Relaxed structures: P6/mmm LaGa2(0001) on P6/mmm YGa2(0001)

1 cell of LaGa2(0001) on 1 of YGa2(0001), with [2-1-10] along [11-20]; the film is strained by −2.8% and −2.8% in the plane and +2.9% along its normal. The learned potential PET-MAD placed the film on the substrate, for up to three pairs of terminations. DFT then relaxed up to 6 Å on each side of the interface, with the rest of the substrate held and the rest of the film rigid, and the same atoms of each slab alone.

The slab of P6/mmm YGa2(0001) alone (6 Ga and 3 Y atoms), relaxed in r2SCAN+rVV10:
9
Lattice="4.1638 0 0 -2.0819 3.606 0 0 0 23.04" pbc="T T F"
Ga 2.077 1.198 6.61
Ga -0.004 2.399 6.615
Y 2.082 3.603 8.429
Ga 2.081 1.201 10.465
Ga -0.001 2.402 10.48
Y 2.081 3.605 12.464
Ga 2.082 1.201 14.546
Ga -0.002 2.404 14.552
Y 4.163 0 16.415

The strained slab of P6/mmm LaGa2(0001) alone (6 Ga and 3 La atoms), relaxed in r2SCAN+rVV10:
9
Lattice="4.1638 0 0 -2.0819 3.606 0 0 0 24" pbc="T T F"
Ga 2.077 1.204 6.476
Ga -0.002 2.404 6.476
La 4.161 0.001 8.502
Ga 2.077 1.203 10.836
Ga -0.005 2.405 10.836
La 0.003 0.002 13.062
Ga 2.08 1.202 15.438
Ga -0.001 2.403 15.407
La 4.16 0.003 17.439

The interface (12 Ga, 3 La and 3 Y atoms), relaxed in r2SCAN+rVV10:
18
Lattice="4.1638 0 0 -2.0819 3.606 0 0 0 38.4" pbc="T T F"
Y 2.074 3.603 7.535
Ga 2.079 1.2 9.431
Ga -0.002 2.401 9.438
Y 2.081 3.603 11.489
Ga 0.002 2.4 13.484
Ga 2.082 1.198 13.58
Y 2.084 3.602 15.57
Ga 2.083 1.198 17.621
Ga 0.002 2.399 17.646
La 2.082 3.601 19.892
Ga 2.081 1.199 22.148
Ga 0.001 2.4 22.19
La 2.081 3.602 24.444
Ga 2.081 1.199 26.738
Ga -0.001 2.401 26.738
La -2.076 3.602 28.962
Ga 2.083 1.188 31
Ga 0.001 2.391 31

The slab of P6/mmm YGa2(0001) alone (6 Ga and 3 Y atoms), relaxed in r2SCAN+rVV10:
9
Lattice="4.1638 0 0 -2.0819 3.606 0 0 0 23.04" pbc="T T F"
Y 2.074 3.603 6.605
Ga 2.079 1.2 8.5
Ga -0.002 2.401 8.507
Y 2.081 3.603 10.558
Ga 2.081 1.198 12.528
Ga -0.001 2.401 12.553
Y 2.08 3.602 14.643
Ga 2.081 1.198 16.4
Ga -0.002 2.401 16.401

The strained slab of P6/mmm LaGa2(0001) alone (6 Ga and 3 La atoms), relaxed in r2SCAN+rVV10:
9
Lattice="4.1638 0 0 -2.0819 3.606 0 0 0 24" pbc="T T F"
La 2.081 3.601 6.438
Ga 2.07 1.204 8.421
Ga -0.015 2.408 8.776
La 4.146 0.007 10.9
Ga 2.067 1.208 13.177
Ga -0.014 2.41 13.177
La 4.156 0.005 15.401
Ga 2.069 1.198 17.439
Ga -0.013 2.4 17.439

The interface (12 Ga, 3 La and 3 Y atoms), relaxed in r2SCAN+rVV10:
18
Lattice="4.1638 0 0 -2.0819 3.606 0 0 0 38.4" pbc="T T F"
Y 2.074 3.603 7.499
Ga 2.079 1.2 9.395
Ga -0.002 2.401 9.401
Y 2.081 3.603 11.453
Ga 2.076 1.212 13.516
Ga -0.004 2.415 13.46
Y -0.012 0.023 15.511
Ga 0.032 2.377 17.447
Ga 2.105 1.172 17.463
Ga 1.522 2.129 19.909
Ga -0.549 3.335 19.885
La 3.651 0.867 22.066
Ga 1.562 2.079 24.33
Ga -0.52 3.28 24.33
La 3.652 0.877 26.555
Ga 1.565 2.077 28.931
Ga -0.517 3.278 28.901
La 3.645 0.878 30.933
